Relaxed structures from a DFT study of an O vacancy in amorphous InGaZnO4 of low density (5.53 g/cm³)

They can include metastable forms and reference structures, such as a clean host or a free molecule. Learned potentials proposed many of the starting structures, and made any amorphous part.

A periodic cell (Ga24In24O95Zn24, charge +2), relaxed in r2SCAN:
167
Lattice="13.19 0 0 0 13.19 0 0 0 13.19" pbc="T T T"
O 5.741 0.933 0.132
O 1.604 3.631 0.128
In 1.662 10.236 0.059
In 7.967 4.763 0.165
Zn 8.512 7.615 0.163
O 5.846 11.158 0.308
O 11.441 11.328 0.264
O 0.35 0.614 0.534
Ga 3.101 7.176 0.519
O 10.07 8.702 0.55
O 4.398 3.66 0.648
In 11.41 4.584 0.575
Zn 11.996 7.87 0.607
Ga 5.804 9.359 0.599
Zn 9.743 12.404 0.612
O 9.956 1.109 0.737
O 7.431 2.982 1.144
O 4.671 7.978 1.084
Zn 11.803 1.186 1.489
O 7.684 6.421 1.499
O 0.776 11.099 1.691
Zn 1.374 4.506 1.843
O 9.739 4.635 1.826
O 3.314 12.673 1.76
O 2.27 6.328 1.887
O 8.673 11.391 1.86
In 6.458 1.252 2.048
Ga 12.151 11.156 1.973
Zn 1.435 13.025 2.023
O 12.722 4.695 2.235
O 6.786 9.106 2.225
O 12.931 7.963 2.278
In 9.167 2.654 2.421
In 9.106 9.459 2.443
Ga 4.217 3.743 2.457
In 5.975 7.041 2.598
O 11.631 12.738 2.849
O 11.212 2.381 3.049
O 5.249 5.154 3.027
O 2.537 3.615 3.118
Ga 1.237 7.244 3.097
O 11.129 10.136 3.141
O 6.051 12.649 3.114
O 8.197 1.055 3.208
O 5.366 2.525 3.313
Ga 4.256 12.348 3.302
O 9.77 7.802 3.43
In 9.11 5.865 3.46
O 0.82 0.87 3.571
Ga 11.891 3.992 3.689
Zn 11.641 8.294 3.712
In 8.079 12.289 3.711
Ga 6.054 9.892 3.788
O 4.396 10.64 3.935
Zn 12.165 0.967 4.14
O 8.302 3.882 4.14
Ga 6.504 4.4 4.217
O 2.078 8.474 4.207
O 7.14 6.296 4.358
O 3.597 0.414 4.472
O 5.344 8.279 4.454
O 7.697 10.297 4.477
Zn 11.069 11.561 4.496
O 10.832 5.208 4.594
O 0.946 5.99 4.551
Zn 1.663 4.164 4.729
Ga 1.929 1.011 4.958
Zn 3.593 9.231 5.101
O 12.98 3.553 5.169
In 4.746 1.945 5.27
O 9.396 12.082 5.38
O 12.427 7.97 5.46
Zn 12.32 5.976 5.585
O 5.586 3.746 5.666
Ga 6.345 7.352 5.706
Zn 1.3 7.6 5.704
O 11.571 1.261 5.913
O 2.469 2.646 5.885
O 12.204 11.211 5.959
Zn 8.964 3.71 6.13
O 1.664 13.118 6.405
In 8.297 10.343 6.605
Ga 12.104 2.872 6.675
O 7.601 8.145 6.806
In 9.995 0.273 6.872
O 8.704 1.935 6.938
O 7.785 5.068 6.868
O 5.182 6.607 6.898
In 12.104 9.357 6.933
O 4.929 0.907 7.038
O 3.671 9.513 7.047
Zn 5.84 4.821 7.192
O 6.549 11.231 7.238
O 10.69 3.864 7.365
O 10.037 9.594 7.413
In 0.077 12.243 7.386
O 12.735 5.662 7.5
O 1.607 7.591 7.535
Ga 1.926 2.97 7.674
Ga 8.076 6.591 7.775
In 3.211 13.123 7.787
O 0.18 2.452 7.992
O 0.626 10.261 8.001
Ga 2.234 9.233 8.129
Zn 5.17 10.312 8.222
Zn 6.909 12.826 8.173
O 2.22 4.663 8.276
Ga 11.105 5.409 8.319
O 9.825 6.783 8.252
O 8.88 12.395 8.301
O 11.629 13.185 8.392
Ga 1.064 6.109 8.465
Zn 5.173 2.152 8.556
Zn 5.029 7.487 8.596
O 3.081 1.925 8.765
In 8.369 2.256 8.946
O 12.028 8.371 8.882
Ga 10.197 8.537 8.927
O 5.443 4.068 8.952
O 3.898 11.615 8.96
O 1.317 12.838 9.136
O 6.629 1.163 9.244
O 6.924 6.477 9.328
O 5.779 9.001 9.514
In 12.989 1.068 9.63
O 8.468 4.179 9.643
Zn 3.689 4.849 9.614
O 3.609 6.764 9.686
O 2.081 9.217 10.001
In 10.146 12.518 10.002
Ga 6.789 4.753 10.122
In 13.092 9.767 10.121
O 11.345 5.544 10.152
O 0.87 6.58 10.283
O 11.282 10.825 10.303
O 9.424 1.28 10.379
O 9.22 8.849 10.417
Ga 2.82 1.86 10.636
In 2.58 11.647 10.557
In 7.277 8.125 10.656
Zn 9.588 5.246 10.884
Ga 2.441 7.487 10.921
O 1.016 2.084 10.994
O 3.607 3.465 11.028
Ga 12.394 6.752 11.101
O 11.757 0.489 11.244
O 3.346 0.318 11.401
O 0.716 11.165 11.584
O 12.226 8.546 11.736
O 6.491 4.256 11.846
O 8.328 6.418 11.836
In 10.42 9.876 11.965
O 9.114 11.651 11.972
In 10.322 1.982 12.058
O 3.214 6.059 12.267
O 9.76 3.99 12.388
O 3.377 10.929 12.383
Zn 12.692 12.455 12.393
Ga 3.184 4.268 12.616
O 7.186 8.986 12.59
O 2.052 8.294 12.665
Zn 7.499 11.183 12.69
Ga 0.583 2.225 12.777
Zn 5.841 2.745 12.78
O 12.153 6.206 12.837
O 12.05 2.721 13.122
In 4.339 12.636 13.103

A periodic cell (Ga24In24O95Zn24, charge +2), relaxed in HSE06:
167
Lattice="13.19 0 0 0 13.19 0 0 0 13.19" pbc="T T T"
In 1.66 10.246 0.034
O 1.605 3.623 0.13
Zn 8.508 7.606 0.142
O 5.733 0.935 0.154
In 7.963 4.752 0.159
O 5.839 11.136 0.241
O 11.434 11.334 0.268
O 0.341 0.623 0.538
Ga 3.11 7.189 0.518
O 10.059 8.708 0.532
O 4.393 3.681 0.649
In 11.401 4.576 0.581
Zn 11.986 7.859 0.611
Ga 5.819 9.351 0.593
Zn 9.709 12.382 0.602
O 9.957 1.088 0.734
O 4.692 7.968 1.076
O 7.437 2.985 1.157
Zn 11.788 1.172 1.497
O 7.684 6.41 1.476
O 0.773 11.097 1.661
Zn 1.379 4.531 1.832
O 9.742 4.63 1.837
O 3.324 12.677 1.768
O 2.263 6.362 1.883
O 8.71 11.396 1.923
Ga 12.155 11.169 1.97
Zn 1.438 13.026 2.02
In 6.458 1.254 2.056
O 12.721 4.676 2.22
O 6.797 9.105 2.213
O 12.924 7.951 2.281
In 9.157 2.662 2.442
In 9.137 9.467 2.424
Ga 4.228 3.749 2.459
In 5.992 7.033 2.581
O 11.66 12.74 2.869
O 11.202 2.39 3.049
O 5.286 5.145 3.018
O 2.548 3.662 3.115
Ga 1.239 7.261 3.105
O 11.147 10.141 3.14
O 6.06 12.647 3.105
O 8.19 1.059 3.205
O 5.33 2.494 3.301
Ga 4.268 12.351 3.306
O 9.764 7.809 3.406
In 9.125 5.87 3.455
O 0.84 0.863 3.589
Ga 11.888 4.002 3.679
Zn 11.641 8.298 3.715
In 8.075 12.299 3.728
Ga 6.055 9.879 3.772
O 4.409 10.642 3.927
Zn 12.183 0.995 4.142
O 8.312 3.892 4.15
Ga 6.526 4.424 4.231
O 2.073 8.483 4.222
O 7.154 6.306 4.344
O 5.349 8.27 4.435
O 3.609 0.4 4.491
O 0.936 6.002 4.549
O 7.668 10.314 4.494
Zn 11.07 11.565 4.498
O 10.848 5.239 4.564
Zn 1.652 4.165 4.723
Ga 1.942 0.987 4.976
Zn 3.593 9.249 5.099
O 12.968 3.555 5.16
In 4.734 1.956 5.261
O 9.391 12.087 5.384
O 12.415 7.993 5.474
O 5.586 3.746 5.647
Zn 12.317 5.991 5.586
Ga 6.338 7.345 5.69
Zn 1.279 7.606 5.708
O 11.564 1.269 5.914
O 2.456 2.637 5.888
O 12.187 11.23 5.987
Zn 8.955 3.695 6.164
O 1.676 13.102 6.425
In 8.271 10.294 6.578
Ga 12.105 2.873 6.671
O 7.598 8.127 6.787
In 10.011 0.263 6.874
O 7.772 5.07 6.851
O 5.191 6.608 6.894
In 12.08 9.379 6.935
O 4.899 0.938 7.029
O 8.734 1.926 6.983
O 3.659 9.523 7.057
Zn 5.83 4.816 7.184
O 10.705 3.888 7.345
O 6.588 11.204 7.303
O 10.009 9.593 7.404
In 0.091 12.235 7.399
O 12.732 5.685 7.503
O 1.621 7.584 7.536
Ga 1.924 2.966 7.676
Ga 8.069 6.582 7.764
In 3.22 13.131 7.795
O 0.178 2.46 7.992
O 0.618 10.259 8.002
Ga 2.22 9.23 8.13
O 9.816 6.782 8.242
Zn 5.159 10.31 8.246
Zn 6.963 12.792 8.232
O 2.208 4.658 8.275
Ga 11.107 5.419 8.314
O 8.925 12.449 8.346
O 11.659 0.001 8.392
Ga 1.064 6.111 8.465
Zn 5.18 2.142 8.558
Zn 5.022 7.47 8.605
O 3.072 1.926 8.774
O 5.441 4.063 8.947
O 12.009 8.405 8.865
Ga 10.182 8.534 8.912
In 8.378 2.208 8.982
O 3.889 11.63 8.972
O 1.323 12.849 9.142
O 6.627 1.149 9.256
O 6.936 6.456 9.322
O 5.797 8.978 9.513
In 13.006 1.076 9.626
O 8.462 4.141 9.635
Zn 3.679 4.841 9.61
O 3.606 6.756 9.701
O 2.058 9.2 9.996
In 10.19 12.536 10.016
Ga 6.794 4.732 10.113
O 11.332 5.555 10.145
In 13.09 9.762 10.12
O 0.859 6.575 10.284
O 11.298 10.837 10.327
O 9.42 1.265 10.43
O 9.218 8.846 10.409
Ga 2.815 1.868 10.643
In 7.289 8.097 10.64
In 2.577 11.687 10.564
Zn 9.581 5.212 10.88
Ga 2.43 7.486 10.919
O 1.015 2.08 11.002
O 3.597 3.471 11.035
Ga 12.388 6.74 11.108
O 11.775 0.507 11.234
O 3.356 0.337 11.411
O 0.717 11.165 11.569
O 12.222 8.536 11.722
O 6.508 4.239 11.838
O 8.326 6.406 11.822
In 10.425 9.871 11.954
O 9.109 11.628 11.964
In 10.325 1.979 12.082
O 3.191 6.062 12.277
O 9.754 3.981 12.401
O 3.355 10.969 12.379
Zn 12.685 12.451 12.388
Ga 3.175 4.273 12.619
O 7.175 8.971 12.559
Zn 7.456 11.132 12.551
O 2.079 8.315 12.662
Ga 0.572 2.228 12.781
Zn 5.831 2.75 12.799
O 12.114 6.199 12.836
O 12.043 2.73 13.116
In 4.34 12.642 13.115

A periodic cell (Ga24In24O95Zn24, charge +2), relaxed in r2SCAN:
167
Lattice="13.19 0 0 0 13.19 0 0 0 13.19" pbc="T T T"
O 1.628 3.779 0.035
O 5.715 0.946 0.124
In 7.926 4.851 0.103
Zn 8.362 7.733 0.142
Zn 12.92 7.767 0.435
O 11.443 11.741 0.378
In 11.374 4.745 0.49
Ga 3.105 7.184 0.514
O 5.804 11.21 0.518
O 0.389 0.85 0.569
O 9.706 8.965 0.6
Ga 5.702 9.39 0.639
O 10.042 1.351 0.687
O 4.416 3.739 0.658
Zn 9.673 12.683 0.733
O 7.42 3.059 1.074
O 4.597 8.012 1.153
O 7.575 6.445 1.411
Zn 11.852 1.306 1.51
O 0.807 11.265 1.632
Zn 1.367 4.471 1.823
O 9.745 4.747 1.793
O 8.552 11.529 1.786
O 3.4 12.81 1.822
O 2.355 6.248 1.876
In 6.479 1.314 1.983
Ga 12.21 11.312 2.012
Zn 1.497 13.143 2.026
O 12.711 4.743 2.143
O 6.746 9.051 2.211
In 9.199 2.747 2.324
O 13.156 7.891 2.298
Ga 4.182 3.796 2.472
In 9.049 9.584 2.546
In 5.949 7.037 2.627
O 8.283 1.043 2.939
O 11.622 12.864 2.86
O 11.22 2.448 3.054
O 2.502 3.566 3.09
O 11.186 10.193 3.082
O 5.45 2.635 3.248
O 5.16 5.202 3.165
Ga 1.417 7.168 3.161
O 9.801 7.851 3.389
Ga 4.275 12.384 3.366
In 9.132 5.92 3.473
Zn 11.684 8.271 3.497
O 0.828 0.931 3.574
Ga 11.897 4.068 3.635
O 6.005 13.099 3.638
Ga 6.157 9.869 3.818
In 8.072 12.39 3.768
O 4.515 10.677 3.932
O 8.332 3.868 4.099
Zn 12.169 1.022 4.171
Ga 6.495 4.297 4.166
O 7.172 6.277 4.341
O 2.249 8.408 4.251
O 7.824 10.369 4.282
Zn 11.046 11.635 4.439
O 3.582 0.422 4.541
O 10.877 5.303 4.537
O 1.04 5.944 4.593
O 5.434 8.333 4.584
Zn 1.683 4.106 4.752
Ga 1.934 1.051 4.973
In 5.237 1.538 5.11
O 12.934 3.585 5.143
Zn 3.681 9.285 5.156
O 12.505 7.955 5.311
O 9.495 12.336 5.254
Zn 12.363 5.975 5.581
O 5.834 3.444 5.684
Ga 6.454 7.308 5.745
Zn 1.379 7.581 5.707
O 12.272 11.249 5.838
O 2.337 2.636 5.911
O 11.662 1.145 5.994
Zn 8.878 3.616 6.095
O 1.635 13.045 6.351
Ga 12.105 2.813 6.624
In 12.093 9.39 6.662
O 5.196 6.507 6.818
In 9.99 0.192 6.939
O 8.651 1.823 6.943
O 7.823 5.059 6.877
O 7.66 8.053 6.941
O 5.037 0.713 7.019
Zn 5.869 4.721 7.084
O 3.427 9.61 7.094
O 10.633 3.761 7.239
O 6.497 11.046 7.434
In 0.034 12.216 7.379
O 12.66 5.688 7.523
O 1.457 7.568 7.553
O 10.311 9.378 7.614
Ga 1.872 2.884 7.673
In 8.283 10.073 7.703
In 3.196 13.069 7.69
Ga 8.096 6.509 7.918
O 0.109 2.453 8.032
O 0.324 10.116 8.128
O 2.215 4.591 8.174
Ga 2.036 9.187 8.204
Zn 6.756 12.762 8.167
Ga 11.058 5.197 8.292
Zn 4.969 10.24 8.298
Ga 1.079 6.007 8.429
O 8.85 12.17 8.355
Zn 5.158 2.082 8.457
O 9.833 6.619 8.526
Zn 4.937 7.344 8.518
O 11.56 13.039 8.458
O 3.097 1.865 8.722
In 8.308 2.206 8.939
O 5.397 3.993 8.858
O 3.899 11.692 9.013
O 1.293 12.836 9.043
Ga 10.251 8.405 9.188
O 6.587 1.109 9.25
O 6.799 6.41 9.334
Zn 3.659 4.778 9.514
O 5.474 8.87 9.53
In 12.949 1.027 9.615
O 8.373 4.131 9.619
O 3.452 6.678 9.557
O 8.596 9.049 9.616
O 11.837 7.981 9.989
Ga 6.68 4.686 10.073
O 11.341 5.012 10.111
O 1.918 9.11 10.072
In 10.07 12.434 10.133
O 9.419 1.264 10.345
O 0.895 6.322 10.274
In 13 9.784 10.34
O 11.034 10.556 10.398
Ga 2.85 1.861 10.605
In 7.056 8.118 10.645
In 2.571 11.759 10.573
Zn 9.492 5.278 10.781
Ga 12.332 6.388 10.833
O 1.041 2.045 10.943
Ga 2.384 7.369 10.914
O 3.619 3.475 10.994
O 11.721 0.505 11.228
O 3.378 0.356 11.436
O 0.679 11.443 11.451
O 8.359 6.591 11.725
O 6.426 4.311 11.825
In 10.354 2.115 11.951
O 9.11 11.762 12.092
O 3.32 6.127 12.215
O 9.698 4.103 12.354
In 10.621 10.151 12.417
O 3.247 10.929 12.421
O 6.985 9.045 12.531
O 12.643 9.324 12.519
Zn 12.789 12.695 12.478
Ga 3.254 4.328 12.573
O 12.132 6.345 12.635
Ga 0.59 2.395 12.691
O 1.893 8.182 12.717
Zn 5.844 2.778 12.793
O 12.069 2.948 12.901
Zn 7.581 11.179 13.02
In 1.41 10.232 13.116
In 4.311 12.606 13.13

A periodic cell (Ga24In24O95Zn24, charge +2), relaxed in HSE06:
167
Lattice="13.19 0 0 0 13.19 0 0 0 13.19" pbc="T T T"
O 1.633 3.757 0.045
In 7.912 4.843 0.092
Zn 8.372 7.727 0.125
O 5.703 0.947 0.152
Zn 12.895 7.774 0.444
O 11.443 11.748 0.382
In 11.367 4.739 0.487
Ga 3.105 7.191 0.514
O 5.799 11.185 0.474
O 0.368 0.861 0.571
O 9.688 8.994 0.575
Ga 5.71 9.373 0.625
O 10.055 1.353 0.682
O 4.412 3.754 0.661
Zn 9.657 12.684 0.699
O 7.422 3.065 1.078
O 4.616 7.989 1.136
O 7.583 6.434 1.39
Zn 11.839 1.271 1.533
O 0.801 11.26 1.614
Zn 1.37 4.49 1.817
O 9.76 4.737 1.806
O 8.551 11.532 1.775
O 3.407 12.795 1.828
O 2.338 6.277 1.875
In 6.475 1.333 1.991
Ga 12.211 11.312 2.01
Zn 1.498 13.139 2.025
O 12.705 4.719 2.125
O 6.744 9.041 2.2
In 9.197 2.751 2.323
O 13.143 7.891 2.307
Ga 4.19 3.81 2.474
In 9.056 9.597 2.528
In 5.975 7.031 2.611
O 8.281 1.043 2.908
O 11.652 12.858 2.878
O 11.213 2.451 3.054
O 2.513 3.607 3.093
O 11.183 10.202 3.08
O 5.44 2.637 3.248
O 5.191 5.205 3.152
Ga 1.41 7.188 3.168
O 9.79 7.854 3.352
Ga 4.287 12.39 3.372
In 9.142 5.923 3.465
Zn 11.673 8.28 3.51
O 0.847 0.923 3.59
Ga 11.886 4.075 3.622
O 6.012 13.117 3.645
In 8.076 12.4 3.745
Ga 6.167 9.863 3.804
O 4.537 10.685 3.935
O 8.335 3.867 4.099
Zn 12.187 1.047 4.174
Ga 6.507 4.299 4.165
O 7.828 10.385 4.242
O 7.188 6.282 4.331
O 2.243 8.416 4.262
Zn 11.047 11.645 4.441
O 3.588 0.425 4.54
O 10.885 5.325 4.515
O 1.028 5.956 4.591
O 5.452 8.336 4.58
Zn 1.668 4.103 4.748
Ga 1.941 1.03 4.993
In 5.227 1.544 5.107
O 12.918 3.588 5.132
Zn 3.689 9.291 5.153
O 9.49 12.369 5.232
O 12.492 7.977 5.333
Zn 12.358 5.986 5.581
O 5.833 3.441 5.67
Ga 6.465 7.308 5.737
Zn 1.366 7.583 5.711
O 2.306 2.625 5.922
O 12.243 11.264 5.874
O 11.655 1.157 5.991
Zn 8.874 3.603 6.11
O 1.648 13.02 6.366
Ga 12.105 2.815 6.62
In 12.078 9.407 6.672
O 5.215 6.512 6.816
In 10.002 0.184 6.93
O 7.815 5.051 6.873
O 7.669 8.045 6.939
O 5.004 0.735 7.01
O 8.682 1.815 6.981
Zn 5.862 4.717 7.077
O 3.426 9.593 7.106
O 10.645 3.773 7.228
In 0.045 12.208 7.396
O 12.654 5.704 7.528
O 6.52 11.033 7.487
O 1.471 7.557 7.556
O 10.306 9.36 7.622
Ga 1.865 2.882 7.683
In 8.286 10.05 7.743
In 3.198 13.078 7.705
Ga 8.086 6.497 7.909
O 0.102 2.458 8.035
O 0.32 10.11 8.124
O 2.196 4.587 8.185
Ga 2.029 9.179 8.207
Zn 6.814 12.743 8.21
Ga 11.062 5.194 8.292
Zn 4.96 10.241 8.319
Ga 1.071 6.008 8.433
O 8.88 12.162 8.362
O 11.572 13.051 8.448
Zn 5.164 2.074 8.456
O 9.826 6.603 8.503
Zn 4.932 7.332 8.525
O 3.088 1.865 8.733
O 5.392 3.989 8.856
In 8.322 2.187 8.963
O 3.86 11.684 9.015
O 1.284 12.849 9.049
O 6.598 1.108 9.245
Ga 10.247 8.358 9.172
O 6.808 6.396 9.334
Zn 3.647 4.769 9.517
O 5.499 8.856 9.526
In 12.952 1.036 9.61
O 8.364 4.11 9.616
O 3.456 6.672 9.578
O 8.613 9.027 9.628
O 11.819 7.987 10.012
Ga 6.678 4.674 10.065
O 11.33 5.029 10.109
O 1.89 9.088 10.068
In 10.094 12.444 10.132
O 0.88 6.322 10.274
In 12.999 9.781 10.345
O 9.422 1.257 10.37
O 11.065 10.593 10.42
Ga 2.848 1.862 10.615
In 7.064 8.102 10.638
In 2.565 11.795 10.587
Zn 9.482 5.251 10.786
Ga 12.324 6.391 10.843
Ga 2.371 7.364 10.916
O 1.044 2.023 10.953
O 3.608 3.475 11.004
O 11.731 0.518 11.214
O 3.401 0.365 11.439
O 0.683 11.437 11.446
O 8.354 6.581 11.715
O 6.434 4.296 11.815
In 10.36 2.116 11.959
O 9.115 11.762 12.077
O 3.289 6.122 12.225
O 9.682 4.094 12.367
In 10.634 10.169 12.415
O 3.229 10.958 12.42
O 6.984 9.03 12.514
O 12.647 9.33 12.523
Zn 12.785 12.697 12.468
Ga 3.243 4.327 12.579
O 12.114 6.345 12.642
Ga 0.575 2.397 12.69
O 1.91 8.2 12.716
Zn 5.832 2.779 12.805
O 12.067 2.988 12.834
Zn 7.585 11.143 12.989
In 1.41 10.236 13.104
In 4.318 12.602 13.141

A periodic cell (Ga24In24O95Zn24, charge +2), relaxed in r2SCAN:
167
Lattice="13.19 0 0 0 13.19 0 0 0 13.19" pbc="T T T"
Zn 8.359 7.614 0.023
In 7.96 4.72 0.106
O 5.792 0.791 0.257
O 5.809 11.106 0.331
In 11.399 4.802 0.354
Zn 12.938 7.688 0.376
Ga 3.097 7.168 0.48
Ga 5.792 9.293 0.473
O 11.492 11.717 0.473
O 0.415 0.868 0.575
O 4.411 3.66 0.616
O 9.672 8.834 0.616
O 10.096 1.354 0.767
Zn 9.82 12.693 0.967
O 4.63 7.969 1.06
O 7.43 2.99 1.224
Zn 11.969 1.631 1.419
O 7.629 6.376 1.444
O 9.795 4.676 1.687
O 0.772 11.222 1.675
Zn 1.388 4.426 1.784
O 2.389 6.185 1.839
O 3.374 12.744 1.827
O 8.62 11.487 1.855
Zn 1.5 13.085 2.012
O 12.705 4.648 2.069
O 6.753 9.066 2.142
Ga 12.195 11.273 2.145
In 6.471 1.272 2.163
O 13.102 7.747 2.267
In 9.213 2.713 2.41
Ga 4.188 3.765 2.432
In 9.036 9.482 2.527
In 5.922 7.026 2.586
O 11.246 2.405 3.057
O 2.508 3.522 3.077
O 5.184 5.16 3.081
Ga 1.391 7.062 3.124
O 11.17 10.042 3.083
O 8.3 1.052 3.173
In 9.062 5.939 3.222
O 11.422 12.618 3.156
O 6.087 12.698 3.25
O 5.376 2.607 3.373
Ga 4.29 12.355 3.374
O 9.788 7.807 3.47
O 0.762 0.787 3.574
Ga 11.949 4.034 3.627
Zn 11.711 8.202 3.578
Ga 6.035 9.856 3.711
In 8.122 12.335 3.792
O 4.404 10.631 3.974
O 8.373 3.973 4.066
Zn 12.081 0.922 4.163
Ga 6.516 4.356 4.181
O 2.247 8.289 4.202
O 7.154 6.264 4.288
O 7.719 10.292 4.301
O 3.627 0.449 4.501
O 10.826 5.194 4.544
O 0.954 5.849 4.542
O 5.393 8.263 4.467
Zn 1.632 4.03 4.732
Zn 11.121 11.286 4.653
Ga 1.904 0.877 4.943
O 12.957 3.334 5.06
Zn 3.651 9.169 5.163
In 4.726 2.038 5.34
O 12.508 7.955 5.367
O 9.375 11.908 5.484
Zn 12.277 6.017 5.64
Ga 6.445 7.28 5.696
Zn 1.298 7.574 5.661
O 5.916 3.679 5.787
O 2.456 2.511 5.867
Zn 9.317 4.511 5.857
O 11.549 1 6.008
O 12.021 10.863 6.226
O 1.629 12.882 6.322
O 7.683 8.326 6.53
In 8.22 10.343 6.474
Ga 12.091 2.673 6.585
O 5.302 6.495 6.856
O 4.942 0.802 6.997
O 8.181 5.647 6.966
O 3.476 9.42 7.111
O 6.483 11.261 7.12
In 10.101 13.06 7.089
O 10.628 3.67 7.163
O 10.691 6.755 7.249
In 12.016 8.78 7.221
O 8.394 0.957 7.342
Zn 6.366 4.901 7.27
O 9.971 9.302 7.347
O 12.978 5.266 7.409
In 0.067 11.967 7.393
Ga 8.939 7.344 7.513
O 1.195 7.597 7.529
Ga 1.882 2.83 7.65
In 3.182 13.002 7.706
Zn 6.743 13.004 7.814
O 0.144 2.281 7.948
O 2.367 4.497 8.085
Ga 11.25 5.192 8.063
Zn 5.144 10.296 8.162
Ga 2.083 9.075 8.253
O 0.396 10.045 8.252
Ga 1.269 5.95 8.416
Zn 5.099 2.045 8.547
Zn 4.842 7.355 8.504
O 11.61 12.878 8.569
O 3.051 1.779 8.726
O 9.064 11.5 8.693
O 5.485 3.905 8.761
In 8.169 2.131 9.021
O 3.881 11.57 8.962
O 1.324 12.732 9.029
Ga 9.66 9.754 9.125
O 6.458 1.011 9.349
O 3.147 6.669 9.307
O 8.718 8.151 9.319
O 5.594 8.898 9.342
Zn 3.834 4.825 9.374
O 8.233 4.115 9.507
O 11.96 8.112 9.536
In 13.011 0.914 9.6
O 11.146 5.259 9.879
O 5.927 6.232 9.903
O 1.969 9.043 10.142
Ga 6.571 4.578 10.188
O 0.799 6.229 10.253
In 10.06 12.49 10.313
O 9.37 1.26 10.419
In 12.994 9.726 10.356
In 6.988 7.883 10.52
O 10.846 10.428 10.454
Ga 2.893 1.838 10.601
Ga 12.201 6.603 10.589
In 2.588 11.676 10.565
Zn 9.403 5.184 10.673
O 1.064 1.998 10.908
O 3.65 3.486 10.909
Ga 2.277 7.273 10.877
O 11.739 0.479 11.262
O 3.378 0.315 11.445
O 0.635 11.412 11.444
O 8.271 6.347 11.742
O 6.553 3.967 11.885
In 10.363 2.069 12
O 3.299 6.139 12.136
O 9.173 11.793 12.234
O 9.75 4.042 12.263
O 12.01 6.428 12.437
O 7.006 8.827 12.384
O 3.187 10.896 12.446
Ga 3.307 4.32 12.499
O 12.58 9.295 12.495
Zn 12.809 12.674 12.54
Ga 0.653 2.389 12.64
In 10.605 10.123 12.564
O 1.775 8.121 12.793
Zn 5.858 2.568 12.87
O 12.12 2.928 12.92
In 1.358 10.197 13.137
Zn 7.583 11.452 13.144
O 1.669 3.784 13.164
In 4.302 12.55 13.152
